Relaxed structures from a DFT study of a Si dangling bond (backed by three Si, a centre of the Pb family) near the interface of HfO2/SiO2 on Si(110)

They can include metastable forms and reference structures, such as a clean host or a free molecule. Learned potentials proposed many of the starting structures, and made any amorphous part.

A reaction's end (H5Hf34O130Si122, net moment 1 μB), relaxed in r2SCAN:
291
Lattice="10.8885 0 0 0 11.549 0 -0.6497 0.8591 35.8661" pbc="T T T"
Si 2.392 5.852 0.161
Si 6.699 7.97 0.246
Si 2.537 9.864 0.241
Si 6.749 3.958 0.329
Si 8.011 5.996 0.256
Si 1.172 7.909 0.31
Si 7.894 10.031 0.325
Si 1.22 0.225 0.547
Si 6.487 0.371 0.511
Si 8.09 2.045 0.501
Si 2.575 2.134 0.451
Si 1.095 3.94 0.521
Si 3.916 5.961 2.071
Si 5.295 7.906 2.172
Si 3.877 9.8 2.216
Si 5.346 4.067 2.259
Si 9.324 5.976 2.256
Si 10.713 7.912 2.274
Si 9.317 9.849 2.257
Si 5.171 0.205 2.391
Si 10.753 0.168 2.438
Si 9.423 2.096 2.404
Si 3.922 2.179 2.359
Si 10.683 4.052 2.43
Si 2.579 5.984 4.104
Si 6.628 0.184 4.236
Si 7.974 2.117 4.249
Si 6.649 4.07 4.216
Si 7.998 5.994 4.197
Si 1.177 7.89 4.202
Si 6.605 7.891 4.152
Si 2.556 9.793 4.191
Si 7.982 9.806 4.202
Si 1.235 0.185 4.293
Si 2.532 2.157 4.253
Si 1.194 4.087 4.294
Si 5.266 0.199 6.145
Si 3.92 2.136 6.146
Si 5.274 4.062 6.127
Si 3.9 5.978 6.088
Si 9.349 5.988 6.13
Si 5.267 7.89 6.089
Si 10.731 7.893 6.146
Si 3.921 9.812 6.123
Si 9.348 9.81 6.136
Si 10.712 0.192 6.152
Si 9.357 2.13 6.171
Si 10.713 4.068 6.212
Si 1.213 0.193 8.027
Si 7.978 5.986 8.036
Si 6.597 7.889 8.022
Si 6.622 0.205 8.064
Si 2.561 2.132 8.068
Si 7.99 2.132 8.101
Si 1.195 4.052 8.14
Si 6.626 4.053 8.057
Si 2.566 5.965 8.064
Si 1.213 7.903 8.065
Si 2.573 9.822 8.066
Si 7.962 9.808 8.057
Si 9.391 5.999 9.911
Si 10.679 11.726 9.864
Si 3.887 2.138 10.015
Si 9.389 2.124 10.015
Si 5.302 4.03 10.007
Si 3.904 5.932 10.03
Si -0.157 7.92 9.975
Si 5.241 7.884 9.951
Si 3.909 9.829 10.03
Si 9.33 9.817 9.975
Si 5.266 11.756 9.986
Si -0.181 4.076 10.074
Si 1.113 11.727 11.741
Si 2.345 2.168 11.827
Si 6.834 4.02 11.825
Si 8.076 5.994 11.825
Si 6.689 7.877 11.787
Si 1.239 7.883 11.875
Si 8.019 9.824 11.949
Si 6.656 11.776 11.876
Si 8.101 2.062 11.991
Si 2.523 5.946 11.982
Si 2.527 9.85 11.972
Si 1.009 4.075 12.133
Si 5.317 4.09 13.524
Si 5.133 0.447 13.63
Si 3.78 2.332 13.592
Si 5.371 7.995 13.687
Si -0.124 11.71 13.699
Si 4.033 6.01 13.801
Si 9.339 5.989 13.767
Si -0.07 7.792 13.795
Si 9.485 9.691 13.845
Si 4.098 9.923 13.762
Si 9.223 1.883 14.12
Si 10.445 3.982 14.185
O 1.243 11.862 14.67
H 5.832 0.735 14.886
O 6.365 8.29 14.965
O 3.202 2.778 15.112
O 5.545 3.93 15.196
O 0.841 7.816 15.199
O 3.442 5.477 15.284
O 8.748 9.347 15.29
O 8.235 1.4 15.378
O 3.851 9.703 15.389
O 0.281 4.243 15.674
Si 4.023 4.025 15.835
Si 7.269 9.204 15.938
H 8.091 4.259 16.089
O 6.806 10.755 16.121
H 7.636 3.679 16.163
Si 1.249 11.552 16.245
O 0.422 10.169 16.392
Si 7.601 0.542 16.623
Si 0.916 8.639 16.581
Si 3.439 9.924 16.915
O 2.692 11.367 16.94
O 0.491 1.17 17.007
Si -0.069 4.531 17.217
O 2.407 8.697 17.215
O 3.987 3.914 17.426
O 9.514 5.48 17.401
O 7.204 8.468 17.359
O 6.537 1.406 17.519
O 8.777 11.613 17.636
O -0.065 8.044 17.691
O 1.151 5.246 18.015
O 10.436 3.202 18.05
O 4.531 9.936 18.11
Si 0.474 1.941 18.405
O 7.094 5.881 18.639
Si 8.685 5.779 18.733
O 1.937 2.305 19.017
Si 6.518 1.8 19.103
O 8.997 7.35 19.216
Hf 6.865 7.933 19.193
O 7.321 3.16 19.336
Si 10.495 8.025 19.251
Hf 3.653 3.717 19.353
Hf 9.121 11.139 19.502
O -0.121 1.025 19.64
Si 1.291 5.571 19.623
O 5.006 2.062 19.738
O 4.785 7.91 19.664
Si 4.233 9.485 19.662
O 2.875 5.608 19.885
O 7.715 9.626 19.889
O 7.258 0.612 19.973
O 0.618 7.01 19.989
O 10.394 9.464 19.984
O 9.022 4.982 20.103
O 2.734 9.8 20.127
O 0.607 4.394 20.489
O 5.043 4.768 20.489
Hf 7.018 4.545 20.723
O 5.229 10.125 20.762
O 6.709 6.71 21.013
Hf 1.618 1.465 21.073
O 3.002 2.963 21.141
Hf 4.488 6.627 21.406
O 9.036 11.298 21.543
Hf 6.917 10.763 21.617
O 3.186 12.034 21.785
Hf 10.115 4.66 21.935
Hf 4.598 2.111 21.982
O 3.096 7.963 22.018
O 0.731 11.207 21.992
O 6.402 3.058 22.057
O 9.559 7.445 22.099
Hf 2.498 9.998 22.139
Hf 10 9.434 22.238
O 8.09 5.022 22.536
O 7.804 9.207 22.601
O 5.664 12.015 22.629
O 9.455 2.872 22.683
O 1.023 2.172 22.825
O 3.411 5.573 22.8
Hf 7.743 7.121 22.814
O 0.956 8.787 22.949
O 0.532 5.55 23.009
O 5.615 7.403 23.101
Hf 10.145 0.882 23.23
Hf 1.794 6.986 23.458
O 3.766 2.89 23.725
Hf 7.588 2.915 23.75
O 3.794 10.023 23.755
O 8.24 0.978 23.895
O 9.802 10.494 23.898
O 5.99 4.685 24.444
Hf 4.024 4.833 24.537
Hf 4.891 8.494 24.616
O 6.297 10.132 24.621
Hf 4.976 11.682 24.578
Hf 1.913 2.298 24.742
O 6.057 1.881 24.794
O 8.344 6.735 24.756
O 3.341 7.128 24.836
O 0.192 1.152 25.01
O 3.134 0.771 25.257
O 2.086 4.279 25.27
O 0.692 6.818 25.366
Hf 8.284 10.547 25.407
O 7.969 3.524 25.648
Hf 7.16 5.451 26.014
O 5.873 7.087 25.997
O 9.724 9.227 26.009
Hf 9.804 7.347 26.125
O 8.875 12.038 26.488
O 3.897 5.418 26.648
O 4.519 9.243 26.598
O 5.276 11.812 26.637
Hf 6.455 2.347 26.739
Hf 1.753 5.68 26.804
O 1.602 2.053 26.885
Hf -0.103 12.073 27.049
O 7.376 9.831 27.067
O 4.405 2.571 27.176
O 8.583 6.146 27.334
Hf 3.26 0.799 27.411
O 6.238 4.279 27.402
O 1.743 10.843 27.375
Hf 4.465 7.344 27.457
O 0.145 4.67 27.565
O 2.452 7.552 27.606
Hf 5.736 10.208 27.922
O -0.119 7.416 27.99
Hf 1.123 9.045 28.261
Hf 4.401 4.182 28.415
O 6.806 1.655 28.527
O -0.427 1.757 28.489
O 2.462 4.561 28.476
O -0.504 10.455 28.464
Hf 1.041 3.047 28.7
O 5.36 8.505 28.94
Hf 9.775 5.675 28.979
O 4.906 6.06 29.025
O 4.3 11.44 29.016
O 2.638 1.837 29.262
O 8.026 11.296 29.642
O 8.254 4.627 29.73
Si 9.491 10.632 29.815
Si 7.305 1.163 29.969
O 0.194 4.34 30.131
O 1.733 8.977 30.074
O 4.691 3.293 30.303
O 9.175 9.157 30.293
Hf 4.106 1.142 30.593
O 8.343 2.193 30.628
Hf 5.354 7.214 30.636
O 9.752 6.74 30.651
O 6.031 0.912 30.925
O -0.491 11.46 30.862
O 7.222 7.513 31.049
Si 8.171 3.744 31.073
Si 8.781 7.895 31.196
O 3.988 8.399 31.371
Si 2.393 8.482 31.486
O 0.42 2.299 31.622
Si 0.052 3.886 31.7
Si 5.189 4.041 31.707
O 4.817 5.587 31.707
O 6.786 3.899 31.884
O 1.798 7.026 31.88
Si -0.235 0.882 32.111
O 9.391 4.079 32.113
O 3.279 11.763 32.111
O 1.105 4.646 32.66
O 9.003 8.356 32.734
O 1.986 9.492 32.67
O 4.415 3.085 32.795
O 9.269 1.105 32.913
Si 2.267 11.015 33.129
O 0.843 11.768 33.099
Si 1.288 6.191 33.157
O -0.18 6.629 33.643
Si 9.581 7.688 34.065
Si 4.341 3.049 34.426
Si 8.953 1.151 34.488
O 2.272 6.41 34.451
O 2.743 10.943 34.691
O 8.127 2.491 34.901
O 2.796 3.061 34.904
O 5.102 4.402 34.928
O 8.416 6.892 34.857
H 5.141 8.803 34.925
O 8.177 11.327 34.889
O 5.022 1.682 34.987
O 10.253 8.838 34.987
O -0.517 1.268 35.214
H -0.503 4.625 35.251

A reaction's end (H5Hf34O130Si122, net moment 1 μB), relaxed in r2SCAN under constraints:
291
Lattice="10.8885 0 0 0 11.549 0 -0.6497 0.8591 35.8661" pbc="T T T"
Si 2.397 5.85 0.16
Si 6.706 7.967 0.246
Si 2.542 9.862 0.242
Si 6.754 3.955 0.33
Si 8.016 5.992 0.259
Si 1.177 7.907 0.31
Si 7.9 10.029 0.325
Si 1.225 0.223 0.547
Si 6.492 0.369 0.51
Si 8.096 2.043 0.502
Si 2.581 2.131 0.452
Si 1.101 3.937 0.52
Si 3.921 5.958 2.071
Si 5.301 7.903 2.172
Si 3.882 9.796 2.216
Si 5.351 4.064 2.259
Si 9.331 5.973 2.259
Si 10.719 7.909 2.274
Si 9.324 9.846 2.257
Si 5.177 0.201 2.39
Si 10.76 0.164 2.439
Si 9.43 2.093 2.404
Si 3.927 2.176 2.36
Si 10.69 4.049 2.43
Si 2.586 5.981 4.106
Si 6.635 0.18 4.234
Si 7.981 2.114 4.248
Si 6.656 4.067 4.216
Si 8.005 5.99 4.199
Si 1.184 7.886 4.202
Si 6.612 7.887 4.152
Si 2.563 9.789 4.192
Si 7.99 9.802 4.202
Si 1.241 0.181 4.294
Si 2.539 2.153 4.255
Si 1.201 4.083 4.294
Si 5.276 0.194 6.144
Si 3.929 2.132 6.147
Si 5.281 4.058 6.127
Si 3.909 5.974 6.088
Si 9.355 5.984 6.133
Si 5.276 7.886 6.089
Si 10.738 7.889 6.146
Si 3.93 9.808 6.123
Si 9.355 9.806 6.138
Si 10.718 0.189 6.153
Si 9.363 2.125 6.171
Si 10.719 4.064 6.211
Si 7.985 5.981 8.041
Si 6.604 7.886 8.024
Si 1.222 11.738 8.026
Si 6.628 0.2 8.066
Si 2.57 2.127 8.068
Si 7.997 2.128 8.101
Si 1.206 4.047 8.135
Si 6.633 4.048 8.056
Si 2.576 5.96 8.065
Si 1.224 7.898 8.062
Si 2.581 9.818 8.066
Si 7.971 9.804 8.062
Si 9.407 5.992 9.91
Si 10.689 11.724 9.864
Si 3.89 2.134 10.02
Si 9.401 2.121 10.012
Si 5.308 4.025 10.005
Si 3.914 5.929 10.033
Si -0.142 7.913 9.972
Si 5.245 7.883 9.95
Si 3.908 9.824 10.035
Si 9.344 9.811 9.978
Si 5.268 11.751 9.986
Si -0.164 4.071 10.069
Si 1.111 11.73 11.748
Si 2.355 2.165 11.841
Si 6.85 4.013 11.812
Si 8.086 5.991 11.809
Si 6.698 7.871 11.78
Si 1.241 7.864 11.881
Si 8.029 9.818 11.949
Si 6.668 11.767 11.868
Si 8.112 2.053 11.985
Si 2.552 5.94 11.997
Si 2.513 9.844 11.973
Si 1.027 4.073 12.129
Si 5.358 4.073 13.53
Si 5.143 0.432 13.617
Si 3.807 2.325 13.596
Si 5.38 8.005 13.68
Si -0.128 11.715 13.707
Si 4.078 5.995 13.818
Si 9.284 6.002 13.816
Si -0.071 7.788 13.795
Si 9.494 9.693 13.85
Si 4.088 9.917 13.75
Si 9.229 1.904 14.12
Si 10.449 3.997 14.16
O 1.245 11.852 14.671
H 5.84 0.7 14.877
H 8.284 6.216 14.906
O 6.374 8.38 14.934
O 3.248 2.762 15.124
O 5.608 3.887 15.201
O 0.848 7.814 15.196
O 3.498 5.453 15.299
O 8.772 9.351 15.304
O 8.242 1.491 15.405
O 3.855 9.701 15.381
O 0.262 4.234 15.665
Si 4.082 3.999 15.846
Si 7.283 9.247 15.938
H 6.403 6.039 16.041
O 6.851 10.803 16.123
Si 1.258 11.544 16.247
O 0.43 10.162 16.406
Si 7.618 0.601 16.633
Si 0.925 8.63 16.582
Si 3.447 9.917 16.908
O 2.703 11.36 16.938
O 0.509 1.169 17.005
Si -0.123 4.509 17.202
O 2.417 8.688 17.211
O 7.185 8.493 17.349
O 4.032 3.896 17.437
O 9.411 5.397 17.356
O 6.532 1.43 17.531
O 8.795 11.67 17.645
O -0.054 8.02 17.686
O 10.416 3.177 18.046
O 1.07 5.261 18.005
O 4.537 9.932 18.108
Si 0.478 1.935 18.403
O 7.055 5.886 18.649
Si 8.647 5.763 18.713
O 1.936 2.32 19.014
Si 6.516 1.811 19.116
O 8.983 7.339 19.171
Hf 6.853 7.943 19.183
Si 10.483 8.01 19.243
O 7.317 3.172 19.351
Hf 3.651 3.721 19.357
Hf 9.123 11.142 19.5
O -0.106 1.016 19.642
Si 1.258 5.555 19.611
O 4.775 7.911 19.666
Si 4.229 9.489 19.661
O 5.007 2.065 19.757
O 2.844 5.59 19.848
O 7.715 9.629 19.883
O 7.259 0.617 19.976
O 0.591 6.994 20
O 10.383 9.453 19.972
O 9.005 4.994 20.094
O 2.732 9.808 20.126
O 0.587 4.375 20.485
O 5.027 4.785 20.505
Hf 7.003 4.559 20.732
O 5.229 10.127 20.757
O 6.707 6.728 21.016
Hf 1.614 1.472 21.074
O 2.998 2.966 21.146
Hf 4.491 6.644 21.418
O 9.038 11.301 21.538
Hf 6.914 10.77 21.613
O 3.181 12.037 21.788
Hf 10.102 4.667 21.929
Hf 4.594 2.113 21.986
O 3.09 7.971 22.018
O 0.727 11.208 21.992
O 6.394 3.067 22.063
O 9.551 7.451 22.092
Hf 2.492 10.004 22.139
Hf 9.998 9.439 22.234
O 8.08 5.031 22.536
O 7.8 9.217 22.601
O 5.661 12.016 22.63
O 9.449 2.879 22.684
O 1.018 2.172 22.828
O 3.403 5.58 22.799
Hf 7.739 7.132 22.815
O 0.95 8.789 22.948
O 0.524 5.554 23.001
O 5.608 7.408 23.104
Hf 10.141 0.886 23.23
Hf 1.786 6.987 23.456
O 3.76 2.895 23.729
Hf 7.584 2.918 23.751
O 3.788 10.027 23.757
O 8.235 0.981 23.89
O 9.797 10.497 23.895
O 5.983 4.691 24.447
Hf 4.016 4.838 24.536
Hf 4.882 8.5 24.622
O 6.291 10.133 24.625
Hf 4.972 11.685 24.579
Hf 1.908 2.301 24.744
O 6.053 1.884 24.796
O 8.338 6.74 24.756
O 3.333 7.131 24.836
O 0.188 1.155 25.011
O 3.13 0.774 25.258
O 2.079 4.284 25.271
O 0.685 6.819 25.364
Hf 8.28 10.548 25.406
O 7.964 3.528 25.648
Hf 7.153 5.455 26.015
O 5.867 7.091 26
O 9.72 9.229 26.007
Hf 9.799 7.349 26.125
O 8.872 12.04 26.485
O 3.892 5.421 26.648
O 4.512 9.246 26.601
O 5.27 11.814 26.639
Hf 6.451 2.349 26.741
Hf 1.747 5.683 26.805
O 1.598 2.055 26.886
Hf -0.107 12.074 27.049
O 7.373 9.834 27.069
O 4.402 2.572 27.18
O 8.578 6.149 27.335
Hf 3.255 0.801 27.412
O 6.234 4.282 27.404
O 1.74 10.845 27.376
Hf 4.46 7.346 27.46
O 0.14 4.672 27.565
O 2.447 7.554 27.606
Hf 5.733 10.211 27.923
O -0.123 7.418 27.989
Hf 1.12 9.048 28.262
Hf 4.396 4.185 28.416
O 6.809 1.651 28.524
O -0.432 1.759 28.488
O 2.456 4.563 28.475
O -0.507 10.457 28.464
Hf 1.037 3.049 28.701
O 5.356 8.507 28.941
Hf 9.771 5.677 28.979
O 4.9 6.063 29.028
O 4.296 11.443 29.018
O 2.634 1.84 29.263
O 8.252 4.627 29.731
O 8.027 11.294 29.651
Si 9.494 10.634 29.819
Si 7.306 1.163 29.97
O 0.192 4.343 30.131
O 1.733 8.978 30.073
O 4.689 3.297 30.304
O 9.187 9.159 30.301
Hf 4.104 1.145 30.593
O 8.343 2.194 30.629
Hf 5.354 7.217 30.637
O 9.75 6.739 30.653
O 6.029 0.916 30.924
O -0.484 11.464 30.86
O 7.223 7.521 31.045
Si 8.171 3.744 31.074
Si 8.782 7.897 31.198
O 3.989 8.403 31.372
Si 2.393 8.484 31.486
O 0.422 2.302 31.62
Si 0.052 3.889 31.7
Si 5.189 4.043 31.707
O 4.82 5.59 31.71
O 6.786 3.9 31.885
O 1.8 7.027 31.88
Si -0.231 0.885 32.111
O 9.391 4.079 32.114
O 3.281 11.763 32.111
O 1.108 4.647 32.658
O 9 8.352 32.738
O 1.984 9.494 32.669
O 4.416 3.086 32.795
O 9.273 1.106 32.913
Si 2.27 11.016 33.13
O 0.847 11.773 33.1
Si 1.292 6.191 33.157
O -0.176 6.629 33.642
Si 9.584 7.685 34.067
Si 4.346 3.047 34.427
O 2.277 6.409 34.45
Si 8.957 1.15 34.488
O 2.747 10.942 34.69
O 8.131 2.489 34.901
O 2.802 3.058 34.905
O 5.108 4.4 34.928
O 8.424 6.886 34.862
H 5.148 8.8 34.925
O 8.181 11.325 34.888
O 5.028 1.68 34.986
O -0.632 8.837 34.987
O -0.513 1.266 35.216
H -0.497 4.622 35.25

A reaction's end (H5Hf34O130Si122, net moment 1 μB), relaxed in r2SCAN:
291
Lattice="10.8885 0 0 0 11.549 0 -0.6497 0.8591 35.8661" pbc="T T T"
Si 2.397 5.85 0.161
Si 6.704 7.969 0.246
Si 2.54 9.863 0.242
Si 6.754 3.957 0.329
Si 8.015 5.995 0.254
Si 1.178 7.907 0.311
Si 7.899 10.03 0.327
Si 1.224 0.224 0.548
Si 6.492 0.37 0.512
Si 8.095 2.045 0.504
Si 2.58 2.131 0.453
Si 1.101 3.937 0.522
Si 3.921 5.959 2.072
Si 5.3 7.904 2.172
Si 3.882 9.798 2.216
Si 5.351 4.065 2.259
Si 9.33 5.974 2.254
Si 10.719 7.91 2.274
Si 9.323 9.846 2.259
Si 5.177 0.203 2.391
Si 10.758 0.166 2.439
Si 9.428 2.095 2.405
Si 3.927 2.177 2.36
Si 10.689 4.051 2.431
Si 2.586 5.982 4.106
Si 6.634 0.182 4.236
Si 7.98 2.115 4.25
Si 6.655 4.068 4.216
Si 8.004 5.992 4.195
Si 1.184 7.887 4.202
Si 6.611 7.888 4.152
Si 2.562 9.791 4.191
Si 7.989 9.803 4.203
Si 1.241 0.182 4.293
Si 2.538 2.155 4.253
Si 1.201 4.085 4.294
Si 5.274 0.196 6.145
Si 3.927 2.134 6.146
Si 5.28 4.06 6.128
Si 3.907 5.975 6.089
Si 9.356 5.986 6.128
Si 5.273 7.888 6.089
Si 10.738 7.89 6.146
Si 3.928 9.81 6.122
Si 9.355 9.807 6.138
Si 10.719 0.19 6.153
Si 9.364 2.127 6.171
Si 10.72 4.066 6.212
Si 7.985 5.983 8.033
Si 6.603 7.886 8.021
Si 1.221 11.739 8.027
Si 6.632 0.202 8.062
Si 2.569 2.129 8.068
Si 7.998 2.13 8.1
Si 1.202 4.049 8.139
Si 6.633 4.051 8.056
Si 2.575 5.961 8.068
Si 1.221 7.899 8.065
Si 2.58 9.819 8.066
Si 7.971 9.804 8.06
Si 9.399 5.995 9.907
Si 10.685 11.724 9.862
Si 3.896 2.134 10.014
Si 9.399 2.122 10.013
Si 5.311 4.027 10.008
Si 3.913 5.929 10.035
Si -0.145 7.914 9.976
Si 5.247 7.882 9.951
Si 3.915 9.829 10.03
Si 9.341 9.811 9.978
Si 5.275 11.752 9.981
Si -0.171 4.075 10.074
Si 1.111 11.731 11.744
Si 2.351 2.166 11.824
Si 6.848 4.012 11.823
Si 8.084 5.99 11.82
Si 6.697 7.872 11.784
Si 1.256 7.879 11.874
Si 6.665 11.769 11.87
Si 8.111 2.054 11.987
Si 2.549 5.943 12
Si 8.028 9.819 11.951
Si 2.525 9.855 11.966
Si 1.024 4.077 12.131
Si 5.344 4.061 13.533
Si 5.139 0.438 13.619
Si 3.787 2.321 13.588
Si 9.367 5.994 13.746
Si 5.378 8.005 13.683
Si -0.127 11.715 13.706
Si 4.075 5.992 13.819
Si -0.053 7.8 13.79
Si 4.092 9.921 13.754
Si 9.493 9.693 13.85
Si 9.226 1.901 14.121
Si 10.455 3.984 14.172
O 1.245 11.854 14.671
H 5.84 0.724 14.874
O 6.374 8.371 14.938
O 3.212 2.76 15.111
O 5.579 3.856 15.203
O 0.858 7.817 15.193
O 3.497 5.452 15.303
O 8.769 9.352 15.303
O 8.24 1.49 15.407
O 3.855 9.703 15.384
O 0.272 4.227 15.671
Si 4.054 3.985 15.843
H 7.217 6.196 15.759
H 6.887 5.558 15.946
Si 7.28 9.248 15.938
O 6.844 10.804 16.117
Si 1.257 11.546 16.247
O 0.431 10.162 16.403
Si 7.614 0.598 16.634
Si 0.928 8.631 16.581
Si 3.448 9.921 16.912
O 2.702 11.364 16.938
O 0.505 1.166 17.007
Si -0.117 4.509 17.206
O 2.419 8.691 17.215
O 4.007 3.882 17.433
O 9.42 5.4 17.361
O 7.183 8.496 17.351
O 6.53 1.428 17.533
O 8.79 11.662 17.645
O -0.052 8.021 17.684
O 1.078 5.26 18.008
O 10.42 3.178 18.051
O 4.537 9.937 18.11
Si 0.477 1.933 18.406
Si 8.653 5.762 18.716
O 7.06 5.882 18.657
O 1.936 2.313 19.018
Si 6.516 1.81 19.117
O 8.986 7.339 19.171
Hf 6.856 7.94 19.184
Si 10.486 8.011 19.241
O 7.317 3.171 19.35
Hf 3.649 3.718 19.36
Hf 9.122 11.141 19.501
O -0.109 1.014 19.643
Si 1.262 5.557 19.614
O 4.777 7.912 19.665
Si 4.23 9.489 19.662
O 5.007 2.065 19.758
O 2.849 5.592 19.852
O 7.715 9.627 19.885
O 7.259 0.616 19.977
O 0.595 6.997 19.998
O 10.384 9.454 19.97
O 9.01 4.993 20.097
O 2.733 9.808 20.127
O 0.592 4.378 20.487
O 5.029 4.783 20.503
Hf 7.006 4.56 20.731
O 5.229 10.126 20.761
O 6.706 6.728 21.019
Hf 1.615 1.469 21.076
O 2.998 2.966 21.148
Hf 4.492 6.642 21.418
O 9.039 11.3 21.539
Hf 6.915 10.769 21.614
O 3.182 12.037 21.791
Hf 10.105 4.665 21.93
Hf 4.595 2.113 21.989
O 3.091 7.97 22.018
O 0.728 11.207 21.993
O 6.395 3.067 22.063
O 9.552 7.451 22.092
Hf 2.494 10.003 22.141
Hf 10 9.438 22.233
O 8.083 5.031 22.537
O 7.801 9.216 22.603
O 5.662 12.016 22.631
O 9.45 2.877 22.684
O 1.019 2.171 22.83
O 3.405 5.58 22.8
Hf 7.74 7.132 22.816
O 0.951 8.789 22.948
O 0.524 5.554 23.003
O 5.609 7.408 23.106
Hf 10.143 0.885 23.232
Hf 1.787 6.987 23.457
O 3.76 2.896 23.731
Hf 7.585 2.918 23.75
O 3.789 10.027 23.759
O 8.237 0.981 23.893
O 9.798 10.495 23.896
O 5.983 4.692 24.446
Hf 4.017 4.839 24.538
Hf 4.883 8.499 24.623
O 6.293 10.133 24.626
Hf 4.976 11.684 24.581
Hf 1.91 2.3 24.746
O 6.053 1.885 24.794
O 8.34 6.744 24.757
O 3.334 7.131 24.837
O 0.189 1.152 25.013
O 3.133 0.773 25.26
O 2.08 4.283 25.273
O 0.688 6.819 25.365
Hf 8.283 10.547 25.407
O 7.964 3.528 25.648
Hf 7.155 5.456 26.014
O 5.868 7.091 26.002
O 9.728 9.232 26.01
Hf 9.801 7.351 26.125
O 8.872 12.038 26.489
O 4.515 9.246 26.605
O 5.279 11.816 26.641
Hf 6.45 2.353 26.739
O 3.892 5.423 26.65
Hf 1.748 5.684 26.807
O 1.599 2.053 26.887
O 7.375 9.826 27.066
Hf -0.105 12.072 27.051
O 4.401 2.574 27.175
O 8.581 6.149 27.334
Hf 3.259 0.801 27.413
O 6.232 4.286 27.401
O 1.741 10.845 27.378
Hf 4.463 7.346 27.464
O 0.141 4.669 27.566
O 2.45 7.555 27.609
Hf 5.739 10.209 27.925
O -0.118 7.415 27.988
Hf 1.121 9.047 28.262
Hf 4.397 4.183 28.416
O 6.802 1.673 28.53
O -0.429 1.755 28.491
O 2.457 4.563 28.477
O -0.508 10.452 28.466
Hf 1.037 3.047 28.702
O 5.365 8.505 28.945
Hf 9.772 5.676 28.978
O 4.9 6.061 29.031
O 4.3 11.442 29.018
O 2.637 1.838 29.263
O 8.021 11.304 29.63
O 8.252 4.63 29.732
Si 9.481 10.632 29.813
Si 7.303 1.171 29.968
O 0.192 4.341 30.132
O 1.729 8.977 30.076
O 4.688 3.296 30.305
O 9.148 9.16 30.289
Hf 4.105 1.144 30.594
O 8.343 2.196 30.631
O 9.752 6.747 30.647
Hf 5.352 7.212 30.641
O 6.031 0.916 30.925
O -0.501 11.456 30.863
Si 8.17 3.747 31.075
O 7.219 7.504 31.064
Si 8.777 7.896 31.198
O 3.986 8.401 31.371
Si 2.391 8.481 31.487
O 0.416 2.298 31.617
Si 0.05 3.886 31.7
Si 5.187 4.042 31.709
O 4.812 5.587 31.712
O 6.785 3.902 31.885
O 1.798 7.024 31.881
Si -0.239 0.881 32.109
O 9.39 4.081 32.114
O 3.278 11.761 32.11
O 1.106 4.643 32.659
O 9.012 8.36 32.732
O 1.984 9.49 32.673
O 4.416 3.083 32.797
O 9.269 1.107 32.914
Si 2.266 11.014 33.128
O 0.842 11.767 33.094
Si 1.29 6.188 33.157
O -0.179 6.627 33.643
Si 9.585 7.688 34.063
Si 4.345 3.046 34.428
Si 8.957 1.151 34.49
O 2.275 6.407 34.45
O 2.743 10.945 34.69
O 8.131 2.49 34.904
O 2.801 3.058 34.906
O 5.106 4.399 34.928
O 8.417 6.893 34.852
H 5.146 8.803 34.925
O 8.182 11.326 34.892
O 5.028 1.68 34.988
O -0.631 8.836 34.988
O -0.511 1.268 35.214
H -0.498 4.623 35.252
